Relaxed structures from a DFT study of W substituting for Al at the Σ5 (310)[001] symmetric tilt grain boundary in CsCl-type NiAl

They can include metastable forms and reference structures, such as a clean host or a free molecule. Learned potentials proposed many of the starting structures, and made any amorphous part.

A slab (Al83Ni84W, net moment 1.5 μB), relaxed in r2SCAN with the first 24 atoms held:
168
Lattice="8.5913 0 0 0 9.056 0 0 0 38.56" pbc="T T F"
Al 1.433 8.987 15.665
Al 4.297 8.987 15.665
Al 7.16 8.987 15.665
Al 1.433 2.622 16.239
Al 4.297 2.622 16.239
Al 7.16 2.622 16.239
Ni 0.001 7.125 16.329
Ni 2.865 7.125 16.329
Ni 5.728 7.125 16.329
Ni 0.001 0.925 17.533
Ni 2.865 0.925 17.533
Ni 5.728 0.925 17.533
Al 1.433 5.325 17.505
Al 4.297 5.325 17.505
Al 7.16 5.325 17.505
Ni 0.001 7.131 18.692
Ni 2.865 7.131 18.692
Ni 5.728 7.131 18.692
Al 1.433 2.632 18.786
Al 4.297 2.632 18.786
Al 7.16 2.632 18.786
Al 1.433 8.985 19.389
Al 4.297 8.985 19.389
Al 7.16 8.985 19.389
Al 1.434 8.826 6.499
Al 4.298 8.826 6.499
Al 7.161 8.827 6.499
Ni 0.001 4.576 6.642
Ni 2.865 4.576 6.642
Ni 5.728 4.576 6.642
Al 1.433 2.726 7.247
Al 4.297 2.726 7.248
Al 7.16 2.726 7.248
Ni 0.002 7.137 7.398
Ni 2.866 7.137 7.398
Ni 5.729 7.137 7.398
Ni 0.002 0.879 8.124
Ni 2.865 0.879 8.124
Ni 5.729 0.879 8.125
Al 1.433 5.375 8.338
Al 4.297 5.375 8.338
Al 7.161 5.375 8.338
Ni 0.002 3.507 9.207
Ni 2.865 3.507 9.207
Ni 5.729 3.507 9.208
Al 1.434 8.08 9.166
Al 4.298 8.08 9.166
Al 7.161 8.08 9.166
Al 1.434 1.693 10.018
Al 4.297 1.693 10.019
Al 7.161 1.693 10.019
Ni 0.002 6.284 10.149
Ni 2.865 6.284 10.149
Ni 5.729 6.284 10.149
Al 1.433 4.437 10.985
Al 4.297 4.437 10.985
Al 7.161 4.437 10.985
Ni 0.002 8.958 10.995
Ni 2.865 8.958 10.995
Ni 5.729 8.958 10.995
Ni 0.002 2.599 11.844
Ni 2.865 2.599 11.844
Ni 5.729 2.599 11.844
Al 1.433 7.18 11.936
Al 4.297 7.18 11.936
Al 7.161 7.18 11.936
Al 1.433 0.805 12.777
Al 4.297 0.805 12.777
Al 7.161 0.805 12.777
Ni 0.001 5.354 12.795
Ni 2.865 5.354 12.795
Ni 5.729 5.354 12.794
Al 1.433 3.539 13.664
Al 4.297 3.54 13.663
Al 7.161 3.54 13.663
Ni 0.002 8.096 13.777
Ni 2.866 8.096 13.777
Ni 5.729 8.097 13.777
Ni 0.001 1.693 14.533
Ni 2.865 1.693 14.533
Ni 5.729 1.694 14.531
Al 1.433 6.258 14.605
Al 4.297 6.258 14.604
Al 7.16 6.258 14.604
Ni 0.001 4.486 15.505
Ni 2.865 4.486 15.505
Ni 5.729 4.486 15.504
Ni 0.002 4.506 19.503
Ni 2.865 4.506 19.503
Ni 5.729 4.505 19.499
Al 1.433 6.271 20.426
Al 4.298 6.27 20.426
Al 7.16 6.27 20.426
Ni 0 1.698 20.488
Ni 2.865 1.698 20.488
Ni 5.728 1.698 20.491
Al 1.433 3.561 21.347
Al 4.297 3.561 21.347
Al 7.161 3.561 21.347
Ni 0.001 8.091 21.276
Ni 2.866 8.091 21.276
Ni 5.729 8.09 21.276
Ni 0.002 5.371 22.233
Ni 2.866 5.371 22.233
Ni 5.729 5.368 22.235
Al 1.433 0.813 22.256
Al 4.298 0.815 22.256
Al 7.16 0.815 22.256
Al 1.434 7.181 23.131
Al 4.298 7.18 23.13
Al 7.161 7.18 23.13
Ni 0.005 2.643 23.154
Ni 2.864 2.642 23.154
Ni 5.73 2.646 23.157
Al 1.434 4.466 24.049
Al 4.297 4.464 24.048
Al 7.162 4.464 24.048
Ni 0 8.969 24.056
Ni 2.868 8.969 24.055
Ni 5.729 8.974 24.06
Al 4.298 1.745 24.949
Al 7.162 1.745 24.949
Al 1.434 1.741 24.958
Ni 0.001 6.267 24.955
Ni 2.867 6.266 24.954
Ni 5.73 6.265 24.959
Ni 0.002 3.567 25.851
Ni 2.867 3.567 25.851
Ni 5.73 3.568 25.858
Al 1.435 8.072 25.87
Al 4.303 8.074 25.872
Al 7.157 8.074 25.873
Ni 5.73 0.873 26.746
Ni 2.872 0.857 26.769
Ni 8.588 0.858 26.769
Al 1.435 5.354 26.801
Al 4.298 5.353 26.798
Al 7.162 5.354 26.798
Al 1.435 2.695 27.677
Al 4.301 2.685 27.676
Al 7.16 2.685 27.676
Ni 5.73 7.135 27.681
Ni 2.879 7.151 27.695
Ni 8.582 7.15 27.694
Al 4.334 8.995 28.547
Al 7.127 8.996 28.547
W 1.435 8.979 28.595
Ni 2.877 4.488 28.69
Ni 5.731 4.475 28.678
Ni 8.584 4.487 28.69
Ni 2.88 1.744 29.418
Ni 8.582 1.744 29.418
Ni 5.73 1.759 29.429
Al 1.435 6.283 29.578
Al 4.312 6.298 29.605
Al 7.149 6.297 29.605
Ni 2.911 8.141 30.283
Ni 5.731 8.142 30.293
Ni 8.55 8.141 30.283
Al 1.435 3.524 30.462
Al 4.304 3.54 30.471
Al 7.157 3.54 30.471
Al 4.308 0.745 31.341
Al 7.154 0.746 31.34
Al 1.435 0.77 31.328
Ni 2.875 2.502 32.072
Ni 5.731 2.508 32.069
Ni 8.586 2.502 32.072

A slab (Al83Ni84W, net moment 1.8 μB), relaxed in r2SCAN with the first 24 atoms held:
168
Lattice="8.5913 0 0 0 9.056 0 0 0 38.56" pbc="T T F"
Al 1.433 8.987 15.665
Al 4.297 8.987 15.665
Al 7.16 8.987 15.665
Al 1.433 2.622 16.239
Al 4.297 2.622 16.239
Al 7.16 2.622 16.239
Ni 0.001 7.125 16.329
Ni 2.865 7.125 16.329
Ni 5.728 7.125 16.329
Ni 0.001 0.925 17.533
Ni 2.865 0.925 17.533
Ni 5.728 0.925 17.533
Al 1.433 5.325 17.505
Al 4.297 5.325 17.505
Al 7.16 5.325 17.505
Ni 0.001 7.131 18.692
Ni 2.865 7.131 18.692
Ni 5.728 7.131 18.692
Al 1.433 2.632 18.786
Al 4.297 2.632 18.786
Al 7.16 2.632 18.786
Al 1.433 8.985 19.389
Al 4.297 8.985 19.389
Al 7.16 8.985 19.389
Al 1.433 8.877 6.388
Al 4.288 8.871 6.431
Al 7.17 8.87 6.431
Ni 2.875 4.583 6.625
Ni 5.728 4.599 6.619
Ni 8.581 4.582 6.625
Al 1.433 2.745 7.236
Al 4.302 2.737 7.226
Al 7.155 2.738 7.227
Ni 2.88 7.153 7.336
Ni 5.729 7.164 7.333
Ni 8.577 7.151 7.335
Ni 0.007 0.877 8.101
Ni 2.859 0.877 8.099
Ni 5.729 0.886 8.104
Al 1.433 5.365 8.314
Al 4.308 5.395 8.317
Al 7.149 5.395 8.317
W 1.432 8.068 9.101
Al 4.321 8.091 9.129
Al 7.137 8.091 9.128
Ni 2.876 3.528 9.198
Ni 5.729 3.519 9.188
Ni 8.582 3.527 9.199
Al 1.434 1.718 10.001
Al 4.299 1.706 10.005
Al 7.159 1.706 10.005
Ni 0 6.3 10.128
Ni 2.865 6.3 10.128
Ni 5.729 6.288 10.146
Al 1.433 4.443 10.983
Al 4.3 4.443 10.981
Al 7.158 4.443 10.981
Ni 0.006 8.955 10.953
Ni 2.859 8.955 10.953
Ni 5.729 8.972 10.982
Ni -0.001 2.614 11.841
Ni 2.867 2.613 11.84
Ni 5.729 2.607 11.838
Al 1.433 7.185 11.938
Al 4.298 7.188 11.932
Al 7.16 7.188 11.932
Al 1.433 0.805 12.766
Al 4.295 0.809 12.77
Al 7.163 0.809 12.77
Ni 2.868 5.358 12.797
Ni 5.729 5.356 12.794
Ni 8.589 5.358 12.797
Al 1.433 3.544 13.663
Al 4.295 3.542 13.663
Al 7.163 3.542 13.663
Ni -0.001 8.095 13.781
Ni 2.867 8.095 13.781
Ni 5.729 8.103 13.775
Ni 0.002 1.692 14.53
Ni 2.864 1.692 14.53
Ni 5.729 1.694 14.527
Al 1.433 6.261 14.602
Al 4.296 6.26 14.604
Al 7.161 6.26 14.604
Ni 0.002 4.488 15.506
Ni 2.865 4.488 15.507
Ni 5.729 4.484 15.5
Ni 0.001 4.506 19.499
Ni 2.866 4.506 19.499
Ni 5.729 4.506 19.499
Al 1.433 6.27 20.427
Al 4.297 6.27 20.428
Al 7.161 6.27 20.427
Ni 0 1.698 20.488
Ni 2.865 1.698 20.488
Ni 5.729 1.698 20.488
Al 1.434 3.562 21.346
Al 4.298 3.562 21.346
Al 7.161 3.562 21.346
Ni 0.002 8.09 21.275
Ni 2.865 8.09 21.275
Ni 5.729 8.09 21.275
Ni 0.003 5.37 22.235
Ni 2.865 5.37 22.235
Ni 5.73 5.37 22.235
Al 1.434 0.813 22.254
Al 4.298 0.813 22.255
Al 7.161 0.813 22.255
Ni 0.002 2.643 23.149
Ni 2.866 2.643 23.149
Al 1.434 7.179 23.131
Al 4.298 7.18 23.131
Al 7.162 7.179 23.131
Ni 5.73 2.644 23.15
Al 1.435 4.462 24.049
Al 4.298 4.463 24.049
Al 7.162 4.463 24.049
Ni 0.003 8.974 24.059
Ni 2.867 8.974 24.059
Ni 5.73 8.974 24.06
Al 1.435 1.742 24.946
Al 4.299 1.742 24.946
Al 7.163 1.742 24.946
Ni 0.003 6.264 24.962
Ni 2.867 6.264 24.962
Ni 5.731 6.264 24.962
Ni 0.004 3.555 25.851
Ni 2.867 3.555 25.851
Ni 5.731 3.555 25.851
Al 1.435 8.071 25.862
Al 4.299 8.071 25.862
Al 7.163 8.071 25.862
Ni 0.004 0.858 26.747
Ni 2.867 0.858 26.747
Ni 5.731 0.858 26.746
Al 1.436 5.346 26.796
Al 4.299 5.346 26.796
Al 7.163 5.346 26.796
Al 1.436 2.676 27.667
Al 4.3 2.676 27.667
Al 7.164 2.676 27.667
Ni 0.004 7.142 27.662
Ni 2.868 7.142 27.662
Ni 5.732 7.142 27.662
Al 1.436 8.981 28.52
Al 4.3 8.981 28.52
Al 7.164 8.981 28.52
Ni 0.004 4.465 28.676
Ni 2.868 4.465 28.676
Ni 5.732 4.465 28.676
Ni 0.004 1.723 29.398
Ni 2.868 1.723 29.398
Ni 5.732 1.723 29.398
Al 1.436 6.287 29.57
Al 4.3 6.287 29.569
Al 7.163 6.287 29.57
Ni 0.004 8.127 30.23
Ni 2.868 8.127 30.23
Ni 5.732 8.127 30.23
Al 1.436 3.505 30.442
Al 4.3 3.505 30.442
Al 7.164 3.505 30.442
Al 1.436 0.706 31.291
Al 4.3 0.706 31.292
Al 7.164 0.706 31.292
Ni 0.005 2.456 32.03
Ni 2.868 2.456 32.03
Ni 5.732 2.456 32.03
